Relaxed point defects in Ba2ZnSb2 (Ibam)

Each is one defect in a periodic cell, named by the atoms that it adds and removes. Nearby atoms may have rearranged, and its site needn't be the most stable one. Unless it was free, the lattice is the bulk crystal's, which may come from another functional.

Ba in place of one Sb atom (Ba21Sb19Zn10, charge +3), loosely relaxed in r2SCAN+rVV10:
50
Lattice="-3.5983 7.0807 -10.4493 -3.5983 -7.0807 -10.4493 -10.7949 7.0807 3.4831" pbc="T T T"
Zn -7.248 0.093 -19.495
Sb -8.629 1.595 -17.565
Zn -7.223 0.03 -15.72
Sb -16.454 5.747 -14.147
Ba -5.083 -1.922 -13.957
Sb -8.687 -1.549 -14.017
Ba -9.363 1.951 -14.007
Sb -9.391 5.551 -13.99
Sb -5.814 1.569 -13.87
Ba -12.915 5.04 -13.912
Ba -15.981 9.261 -13.558
Zn -10.894 7.101 -12.28
Zn -7.278 -0.065 -12.199
Ba -8.766 5.157 -10.551
Ba -5.992 -5.174 -10.471
Ba -9.456 -1.929 -10.48
Sb -5.78 -1.64 -10.479
Ba -5.137 1.864 -10.461
Ba -12.273 1.971 -10.545
Sb -12.347 5.543 -10.481
Sb -9.483 8.68 -10.526
Ba -13.019 9.015 -10.488
Sb -8.732 1.533 -10.447
Sb -5.272 5.429 -10.434
Zn -7.206 -0.088 -8.767
Zn -10.858 7.071 -8.769
Ba -8.57 2.414 -7.177
Ba -12.648 11.734 -7.078
Ba -5.058 -1.946 -6.983
Sb -8.781 -1.524 -7.008
Sb -5.527 1.485 -6.986
Ba -12.996 5.078 -6.972
Ba -5.674 5.228 -7.015
Sb -9.35 5.638 -6.995
Sb -12.393 8.429 -6.962
Ba -8.727 9.063 -7.003
Ba -11.187 0.603 -6.098
Zn -7.25 0.003 -5.276
Zn -10.821 7.063 -5.194
Sb -8.822 1.604 -3.657
Ba -5.051 1.946 -3.515
Ba -8.669 5.169 -3.456
Sb -9.316 8.614 -3.483
Ba -2.187 -1.827 -3.4
Sb -12.303 5.616 -3.442
Ba -12.858 9.115 -3.446
Sb -1.405 1.613 -3.348
Zn -10.821 7.109 -1.662
Sb -9.371 5.614 0.122
Zn -10.675 7.27 2.132

Ba in place of one Sb atom (Ba21Sb19Zn10, charge +5), relaxed in r2SCAN+rVV10:
50
Lattice="-3.5983 7.0807 -10.4493 -3.5983 -7.0807 -10.4493 -10.7949 7.0807 3.4831" pbc="T T T"
Zn -7.337 -0.16 -19.074
Sb -8.563 1.611 -17.584
Zn -7.178 -0.002 -15.75
Ba -5.032 -1.916 -14.014
Sb -8.617 -1.573 -14.007
Ba -9.268 1.916 -13.976
Ba -5.888 5.043 -14.007
Ba -12.927 5.126 -13.957
Sb -16.457 5.639 -14.031
Sb -5.721 1.52 -13.938
Sb -9.357 5.484 -13.868
Ba -15.75 9.094 -13.757
Zn -7.156 -0.099 -12.224
Zn -10.862 7.017 -12.173
Ba -11.994 1.89 -10.776
Ba -9.313 -1.984 -10.463
Sb -5.674 -1.825 -10.498
Sb -8.543 1.483 -10.469
Ba -5.032 1.917 -10.459
Sb -5.041 5.484 -10.454
Ba -8.739 5.053 -10.41
Sb -9.535 8.631 -10.448
Ba -12.988 9 -10.412
Sb -12.328 5.409 -10.208
Zn -7.117 -0.108 -8.74
Zn -10.781 7.098 -8.654
Ba -13.891 2.756 -7.594
Sb -8.656 -1.549 -6.992
Sb -5.65 1.484 -6.977
Ba -9.09 1.946 -6.981
Ba -12.192 12.227 -6.979
Ba -5.038 -1.967 -6.936
Ba -5.818 5.036 -6.904
Sb -9.42 5.494 -6.9
Sb -12.124 8.882 -6.889
Ba -8.62 9.057 -6.93
Ba -13.018 5.859 -6.734
Zn -7.163 -0.055 -5.207
Zn -10.668 7.152 -5.108
Sb -8.664 1.521 -3.482
Ba -5.069 1.91 -3.478
Ba -8.599 5.102 -3.453
Sb -9.249 8.652 -3.453
Sb -12.235 5.612 -3.414
Ba -12.899 9.11 -3.417
Sb -1.338 1.612 -3.313
Zn -10.751 7.083 -1.698
Sb -9.261 5.567 0.039
Ba -2.695 1.613 0.063
Zn -10.959 6.779 1.57

Ba in place of one Sb atom (Ba21Sb19Zn10, charge -1, atomic moments summing to 0.6 μB), relaxed in r2SCAN+rVV10:
50
Lattice="-3.5983 7.0807 -10.4493 -3.5983 -7.0807 -10.4493 -10.7949 7.0807 3.4831" pbc="T T T"
Zn -7.053 -0.009 -19.269
Sb -8.635 1.664 -17.539
Zn -7.168 -0.044 -15.744
Sb -8.679 -1.563 -13.975
Ba -9.279 1.918 -13.983
Ba -5.041 -2.001 -13.922
Sb -5.724 1.514 -13.94
Ba -12.947 5.122 -13.925
Sb -16.478 5.447 -13.892
Sb -9.312 5.504 -13.933
Ba -15.823 8.992 -13.861
Zn -7.166 -0.081 -12.202
Zn -10.855 7.036 -12.206
Ba -9.344 -1.953 -10.457
Sb -5.681 -1.713 -10.456
Sb -8.658 1.497 -10.467
Ba -12.204 1.836 -10.498
Ba -5.004 1.865 -10.46
Ba -8.731 5.021 -10.464
Sb -5.156 5.277 -10.464
Sb -9.488 8.698 -10.517
Sb -12.284 5.445 -10.424
Ba -12.972 9.005 -10.429
Zn -7.159 -0.047 -8.732
Zn -10.737 7.141 -8.737
Ba -5.031 -1.944 -6.997
Sb -8.697 -1.509 -6.98
Sb -5.702 1.556 -6.979
Ba -9.262 2.027 -6.979
Ba -14.002 2.648 -7.027
Ba -5.701 5.123 -7.007
Sb -9.217 5.62 -6.973
Ba -12.247 12.344 -6.965
Ba -12.764 5.647 -6.924
Sb -12.171 8.881 -6.934
Ba -8.636 9.104 -6.928
Zn -7.185 -0.025 -5.232
Zn -10.691 7.172 -5.136
Ba -2.138 -1.981 -3.483
Sb -8.681 1.552 -3.517
Ba -5.069 1.948 -3.531
Ba -8.643 5.121 -3.479
Sb -12.251 5.528 -3.458
Sb -9.25 8.656 -3.411
Ba -12.882 9.044 -3.436
Sb -1.467 1.607 -3.342
Zn -10.79 7.049 -1.661
Sb -9.3 5.39 -0.051
Ba -2.636 1.405 0.029
Zn -10.67 7.014 1.827

Ba in place of one Sb atom (Ba21Sb19Zn10, charge -3), loosely relaxed in r2SCAN+rVV10:
50
Lattice="-3.5983 7.0807 -10.4493 -3.5983 -7.0807 -10.4493 -10.7949 7.0807 3.4831" pbc="T T T"
Zn -7.071 0.138 -19.178
Sb -8.785 1.518 -17.328
Zn -7.218 -0.068 -15.636
Ba -5.065 -2.054 -13.887
Sb -8.733 -1.592 -13.913
Sb -5.677 1.472 -13.888
Ba -9.337 1.915 -13.897
Ba -12.967 5.168 -13.928
Sb -9.292 5.465 -13.919
Sb -16.497 5.452 -13.829
Ba -15.881 8.967 -13.765
Zn -7.255 -0.043 -12.163
Zn -10.807 7.058 -12.189
Ba -12.354 1.863 -10.582
Sb -5.862 -1.662 -10.455
Ba -5.166 1.992 -10.46
Ba -8.701 5.098 -10.46
Sb -5.185 5.439 -10.46
Sb -9.245 8.599 -10.459
Ba -12.935 9.02 -10.478
Ba -5.641 -5.251 -10.435
Ba -9.439 -1.966 -10.402
Sb -8.78 1.519 -10.426
Sb -12.305 5.473 -10.428
Zn -10.791 7.095 -8.758
Zn -7.202 -0.097 -8.736
Ba -5.058 -2.057 -6.98
Sb -5.532 1.443 -6.981
Ba -8.837 1.986 -6.952
Ba -12.289 2.21 -6.977
Ba -5.699 5.141 -6.998
Sb -9.456 5.422 -6.99
Ba -13.242 5.68 -6.998
Sb -12.224 8.833 -7.005
Ba -8.678 9.041 -6.983
Ba -12.359 12.429 -6.957
Sb -8.69 -1.574 -6.944
Zn -7.142 -0.106 -5.184
Zn -10.804 7.099 -5.249
Sb -1.578 1.511 -3.559
Sb -12.304 5.469 -3.576
Ba -2.136 -1.962 -3.48
Sb -8.69 1.558 -3.494
Ba -5.062 1.908 -3.487
Ba -8.687 5.117 -3.515
Sb -9.293 8.62 -3.533
Ba -12.874 9.083 -3.511
Zn -10.862 7.006 -1.776
Sb -9.352 5.388 -0.099
Zn -10.701 7.181 1.772

Ba in place of one Sb atom (Ba21Sb19Zn10, charge +2, atomic moments summing to 0.3 μB), relaxed in r2SCAN+rVV10:
50
Lattice="-3.5983 7.0807 -10.4493 -3.5983 -7.0807 -10.4493 -10.7949 7.0807 3.4831" pbc="T T T"
Zn -7.049 0.185 -19.573
Sb -8.583 1.613 -17.567
Zn -7.198 0.054 -15.737
Sb -8.689 -1.519 -13.985
Ba -9.354 1.959 -13.998
Ba -13.002 5.22 -13.958
Sb -16.512 5.638 -14.045
Ba -5.108 -1.883 -13.916
Sb -5.801 1.587 -13.909
Ba -5.828 5.155 -13.871
Sb -9.376 5.52 -13.91
Ba -15.832 9.076 -13.852
Zn -7.285 -0.018 -12.175
Zn -10.856 7.102 -12.189
Ba -12.387 2.186 -10.765
Ba -9.36 -2.023 -10.498
Ba -5.957 -5.193 -10.419
Sb -5.802 -1.604 -10.421
Ba -5.164 1.86 -10.439
Ba -8.786 5.111 -10.432
Sb -5.308 5.378 -10.447
Sb -12.379 5.609 -10.443
Sb -9.423 8.642 -10.433
Ba -13.005 9.064 -10.414
Sb -8.856 1.536 -10.349
Zn -7.285 -0.033 -8.675
Zn -10.859 7.081 -8.689
Ba -11.279 0.534 -7.818
Ba -5.03 -1.931 -6.96
Sb -5.579 1.516 -6.951
Ba -5.653 5.255 -7.047
Ba -8.706 9.091 -6.971
Sb -8.759 -1.511 -6.921
Ba -12.915 4.995 -6.941
Sb -9.26 5.706 -6.927
Sb -12.422 8.418 -6.917
Ba -12.653 11.696 -6.862
Ba -8.715 2.423 -6.803
Zn -7.169 -0.007 -5.2
Zn -10.838 7.053 -5.178
Sb -8.675 1.624 -3.485
Ba -5.059 1.948 -3.455
Sb -9.367 8.675 -3.51
Ba -8.643 5.226 -3.415
Sb -12.238 5.526 -3.386
Ba -12.907 9.04 -3.412
Sb -1.416 1.596 -3.32
Zn -10.831 7.084 -1.635
Sb -9.283 5.688 0.204
Zn -10.898 7.073 2.054

Ba in place of one Sb atom (Ba21Sb19Zn10, charge +4, atomic moments summing to 0.3 μB), loosely relaxed in r2SCAN+rVV10:
50
Lattice="-3.5983 7.0807 -10.4493 -3.5983 -7.0807 -10.4493 -10.7949 7.0807 3.4831" pbc="T T T"
Zn -7.251 -0.056 -19.262
Sb -8.582 1.576 -17.584
Zn -7.194 -0.008 -15.768
Ba -5.071 -1.91 -14.065
Sb -16.483 5.634 -14.054
Sb -8.647 -1.572 -14.004
Sb -5.721 1.524 -13.954
Ba -9.258 1.92 -13.993
Ba -12.937 5.123 -13.944
Ba -5.822 5.081 -13.949
Sb -9.344 5.481 -13.86
Ba -15.78 9.073 -13.82
Zn -7.169 -0.091 -12.232
Zn -10.854 7.007 -12.153
Ba -12.008 1.816 -10.724
Ba -9.325 -2.003 -10.454
Sb -5.703 -1.802 -10.515
Sb -8.557 1.467 -10.452
Ba -5.033 1.917 -10.469
Ba -8.744 5.037 -10.402
Sb -5.133 5.416 -10.436
Sb -9.493 8.602 -10.432
Ba -12.98 8.986 -10.405
Sb -12.343 5.385 -10.216
Zn -7.106 -0.122 -8.737
Zn -10.796 7.068 -8.65
Ba -13.814 2.912 -7.768
Sb -8.634 -1.576 -6.979
Sb -5.653 1.485 -6.97
Ba -9.122 1.905 -6.966
Ba -5.786 5.081 -6.954
Ba -12.159 12.288 -6.974
Ba -5.04 -1.989 -6.91
Sb -9.456 5.457 -6.891
Sb -12.124 8.907 -6.899
Ba -8.615 9.019 -6.941
Ba -13.082 5.952 -6.665
Zn -7.154 -0.06 -5.192
Zn -10.669 7.151 -5.104
Sb -8.67 1.508 -3.465
Ba -5.059 1.905 -3.466
Ba -8.614 5.087 -3.444
Sb -12.256 5.623 -3.404
Sb -9.239 8.639 -3.447
Ba -12.9 9.116 -3.415
Sb -1.339 1.585 -3.316
Zn -10.755 7.075 -1.689
Ba -2.608 1.618 0.056
Sb -9.303 5.534 0.053
Zn -10.88 6.859 1.769

Zn in place of one Sb atom (Ba20Sb19Zn11, charge +3), relaxed in r2SCAN+rVV10:
50
Lattice="-3.5983 7.0807 -10.4493 -3.5983 -7.0807 -10.4493 -10.7949 7.0807 3.4831" pbc="T T T"
Zn -7.268 -0.076 -19.075
Sb -8.6 1.601 -17.492
Zn -7.182 0.007 -15.697
Sb -8.64 -1.541 -13.974
Sb -16.484 5.587 -13.988
Ba -5.02 -1.906 -13.909
Sb -5.707 1.561 -13.933
Ba -9.32 1.956 -13.943
Ba -12.916 5.157 -13.948
Sb -9.33 5.53 -13.936
Ba -15.806 9.063 -13.819
Zn -7.194 -0.008 -12.203
Zn -10.807 7.081 -12.198
Ba -12.212 1.986 -10.565
Ba -9.319 -1.933 -10.461
Sb -5.707 -1.583 -10.455
Sb -8.657 1.567 -10.461
Ba -5.039 1.909 -10.458
Ba -8.665 5.139 -10.46
Sb -5.022 5.573 -10.456
Sb -9.341 8.65 -10.454
Ba -5.882 -5.155 -10.449
Sb -12.263 5.522 -10.433
Ba -12.93 9.015 -10.437
Zn -7.195 -0.006 -8.73
Zn -10.773 7.073 -8.712
Ba -5.065 -1.905 -6.977
Sb -8.725 -1.51 -6.977
Zn -13.076 1.293 -6.965
Sb -5.72 1.563 -6.973
Ba -9.247 1.972 -6.972
Ba -12.928 5.161 -6.964
Sb -9.322 5.528 -6.955
Sb -12.276 8.582 -6.953
Ba -8.663 9.046 -6.964
Ba -12.24 12.052 -6.969
Ba -5.789 5.098 -6.92
Zn -7.196 0.008 -5.22
Zn -10.776 7.07 -5.2
Ba -2.216 -1.969 -3.524
Sb -8.674 1.577 -3.494
Ba -5.062 1.946 -3.481
Ba -8.623 5.148 -3.485
Sb -12.264 5.55 -3.45
Sb -9.299 8.641 -3.486
Ba -12.93 9.035 -3.494
Sb -1.417 1.601 -3.423
Zn -10.785 7.096 -1.722
Sb -9.299 5.58 0.051
Zn -10.869 7.008 1.646

Zn in place of one Sb atom (Ba20Sb19Zn11, charge -1), relaxed in r2SCAN+rVV10:
50
Lattice="-3.5983 7.0807 -10.4493 -3.5983 -7.0807 -10.4493 -10.7949 7.0807 3.4831" pbc="T T T"
Zn -7.099 0.064 -19.208
Sb -8.718 1.586 -17.386
Zn -7.19 -0.006 -15.696
Ba -15.872 9.009 -13.952
Ba -5.055 -1.975 -13.925
Sb -8.685 -1.567 -13.942
Sb -5.726 1.542 -13.928
Ba -9.343 1.931 -13.92
Ba -12.972 5.14 -13.934
Sb -16.499 5.47 -13.888
Sb -9.337 5.509 -13.947
Zn -7.199 -0.033 -12.187
Zn -10.801 7.066 -12.199
Ba -5.668 -5.264 -10.455
Ba -5.069 1.918 -10.453
Ba -8.65 5.116 -10.46
Sb -5.143 5.42 -10.459
Sb -12.271 5.499 -10.456
Sb -9.279 8.619 -10.468
Ba -12.949 9.003 -10.455
Ba -9.367 -1.973 -10.449
Sb -5.729 -1.612 -10.431
Sb -8.7 1.526 -10.446
Ba -12.283 1.897 -10.426
Zn -7.22 -0.02 -8.71
Zn -10.776 7.085 -8.722
Ba -5.068 -1.944 -6.959
Sb -8.752 -1.522 -6.964
Zn -12.978 1.502 -6.966
Sb -5.745 1.572 -6.967
Ba -9.357 1.979 -6.971
Ba -12.903 5.145 -6.974
Ba -5.722 5.157 -6.989
Sb -9.285 5.554 -6.968
Sb -12.252 8.667 -6.983
Ba -8.655 9.051 -6.972
Ba -12.355 12.28 -6.967
Zn -7.225 0 -5.223
Zn -10.796 7.095 -5.219
Ba -2.141 -1.953 -3.475
Sb -8.688 1.564 -3.489
Sb -1.522 1.559 -3.503
Ba -5.04 1.927 -3.488
Ba -8.655 5.136 -3.493
Sb -12.299 5.524 -3.488
Sb -9.319 8.643 -3.474
Ba -12.953 9.03 -3.495
Zn -10.814 7.071 -1.723
Sb -9.318 5.439 -0.057
Zn -10.698 7.119 1.79

Zn in place of one Sb atom (Ba20Sb19Zn11, charge -2, atomic moments summing to 0.3 μB), loosely relaxed in r2SCAN+rVV10:
50
Lattice="-3.5983 7.0807 -10.4493 -3.5983 -7.0807 -10.4493 -10.7949 7.0807 3.4831" pbc="T T T"
Zn -7.105 0.08 -19.223
Sb -8.739 1.572 -17.352
Zn -7.18 0.005 -15.697
Ba -5.063 -1.99 -13.916
Sb -8.684 -1.571 -13.935
Sb -5.714 1.546 -13.938
Ba -9.364 1.925 -13.909
Ba -12.975 5.135 -13.936
Sb -16.502 5.454 -13.876
Sb -9.323 5.507 -13.937
Zn -7.2 -0.014 -12.186
Zn -10.801 7.067 -12.196
Ba -5.596 -5.218 -10.461
Ba -5.062 1.927 -10.455
Sb -5.155 5.421 -10.461
Sb -12.274 5.5 -10.461
Sb -9.296 8.628 -10.458
Ba -12.945 9.011 -10.461
Ba -9.363 -1.966 -10.442
Sb -5.743 -1.588 -10.433
Sb -8.716 1.533 -10.447
Ba -8.648 5.129 -10.449
Ba -12.308 1.883 -10.331
Zn -7.223 -0.01 -8.705
Zn -10.793 7.082 -8.713
Ba -5.058 -1.967 -6.969
Sb -8.697 -1.569 -6.962
Zn -12.945 1.546 -6.972
Sb -5.728 1.563 -6.967
Ba -9.406 1.949 -6.965
Ba -12.927 5.109 -6.974
Ba -5.72 5.165 -6.991
Sb -9.285 5.538 -6.973
Sb -12.268 8.662 -6.982
Ba -8.641 9.031 -6.973
Ba -12.311 12.37 -6.965
Zn -7.217 -0.009 -5.226
Zn -10.802 7.09 -5.234
Ba -12.284 1.908 -3.608
Ba -2.138 -1.954 -3.483
Sb -1.561 1.546 -3.537
Sb -8.684 1.559 -3.487
Ba -5.045 1.924 -3.481
Ba -8.665 5.135 -3.498
Sb -12.285 5.513 -3.491
Sb -9.324 8.641 -3.476
Ba -12.946 9.028 -3.501
Zn -10.809 7.074 -1.719
Sb -9.313 5.43 -0.061
Zn -10.713 7.13 1.802

One Zn vacancy (Ba48Sb48Zn23, charge -2), relaxed in r2SCAN+rVV10:
119
Lattice="10.7949 -7.0807 -10.4493 -10.7949 -7.0807 -10.4493 7.1966 14.1613 -6.9662" pbc="T T T"
Ba 5.223 -1.815 -24.542
Ba 9.162 1.798 -24.536
Sb 5.634 1.646 -24.219
Zn 3.606 -7.07 -22.652
Zn 7.198 -0.018 -22.641
Ba 1.472 -9.038 -20.92
Sb 2.119 -5.517 -20.902
Ba 5.74 -5.115 -20.92
Ba 2.178 -1.937 -20.933
Sb 5.714 -1.574 -20.883
Sb 1.461 1.569 -20.888
Sb 8.677 1.553 -20.885
Ba 12.216 1.913 -20.931
Ba 5.043 1.948 -20.849
Zn 3.603 -7.087 -19.161
Zn 0.005 -0.01 -19.16
Zn 7.201 -0.018 -19.158
Sb 16.436 5.406 -17.578
Ba -1.461 -9.049 -17.396
Sb 2.129 -8.685 -17.434
Sb -2.119 -5.516 -17.415
Sb 5.077 -5.519 -17.415
Ba 1.458 -5.157 -17.418
Ba 8.656 -5.165 -17.408
Ba -2.14 -1.939 -17.419
Ba 5.063 -1.949 -17.419
Sb 1.487 -1.576 -17.423
Sb 8.673 -1.582 -17.382
Sb 5.72 1.548 -17.381
Sb 12.89 1.542 -17.438
Sb -1.474 1.573 -17.408
Ba 9.327 1.926 -17.42
Ba 2.121 1.955 -17.41
Ba 5.727 5.135 -17.414
Ba 12.963 5.117 -17.441
Sb 2.091 5.513 -17.409
Sb 9.317 5.498 -17.419
Ba -1.627 5.263 -17.262
Zn -3.598 -7.096 -15.67
Zn 3.601 -7.102 -15.685
Zn 0.004 -0.008 -15.679
Zn 7.205 -0.02 -15.652
Zn 3.567 7.078 -15.673
Zn 10.821 7.072 -15.678
Ba 1.46 -9.06 -13.956
Sb 12.921 -1.554 -13.951
Ba -5.771 -9.011 -13.899
Sb 5.064 -8.663 -13.95
Sb -2.124 -8.634 -13.909
Sb -5.063 -5.51 -13.944
Sb 2.118 -5.539 -13.937
Sb 9.305 -5.539 -13.948
Ba -1.456 -5.153 -13.926
Ba 5.771 -5.167 -13.909
Ba 2.15 -1.965 -13.942
Ba 9.343 -1.986 -13.904
Ba -5.057 -1.929 -13.943
Sb -1.467 -1.589 -13.938
Sb 5.72 -1.59 -13.918
Sb 1.497 1.54 -13.933
Sb -5.728 1.599 -13.948
Sb 8.685 1.555 -13.916
Ba -2.133 1.944 -13.917
Ba 5.063 1.929 -13.921
Ba 12.273 1.962 -13.941
Ba 1.426 5.116 -13.92
Ba 8.665 5.131 -13.94
Sb 5.079 5.499 -13.943
Sb 12.299 5.519 -13.939
Sb 2.085 8.625 -13.937
Sb 9.308 8.628 -13.931
Ba 5.729 9 -13.934
Ba 12.961 9.022 -13.912
Sb -2.037 5.411 -13.77
Zn -3.615 -7.078 -12.176
Zn 3.608 -7.099 -12.192
Zn 0.012 -0.018 -12.194
Zn 7.211 -0.025 -12.179
Zn 3.582 7.058 -12.204
Zn 10.802 7.072 -12.192
Sb -9.244 -5.422 -10.61
Sb 5.095 -5.529 -10.45
Ba -5.774 -5.129 -10.462
Ba -2.139 -1.955 -10.458
Sb 1.497 -1.589 -10.46
Sb -5.695 -1.542 -10.462
Ba 2.144 1.918 -10.451
Ba 5.744 5.126 -10.463
Sb 5.068 8.616 -10.474
Sb -2.122 -5.514 -10.44
Ba 1.466 -5.158 -10.445
Ba 5.082 -1.98 -10.441
Sb 8.674 -1.603 -10.435
Sb -1.474 1.53 -10.443
Sb 5.721 1.546 -10.443
Ba 9.344 1.921 -10.444
Ba -1.441 5.106 -10.406
Sb 2.138 5.481 -10.442
Sb 9.321 5.499 -10.449
Ba 8.654 9.037 -10.427
Ba 8.819 -5.285 -10.291
Zn 0.002 -0.033 -8.716
Zn 7.205 -0.026 -8.7
Zn 3.596 7.064 -8.719
Ba -5.076 -1.976 -6.982
Ba 2.138 -1.96 -6.957
Sb -1.474 -1.597 -6.988
Sb 5.704 -1.566 -6.957
Sb 1.472 1.553 -6.994
Ba 5.058 1.935 -6.966
Ba 1.454 5.129 -6.964
Sb 5.081 5.508 -6.968
Ba 5.729 9.026 -6.989
Zn 0.003 -0.021 -5.221
Zn 3.591 7.092 -5.234
Ba -2.157 -1.972 -3.528
Sb 1.49 -1.568 -3.493
Ba 2.152 1.949 -3.526
Zn -0.001 -0.009 -1.739
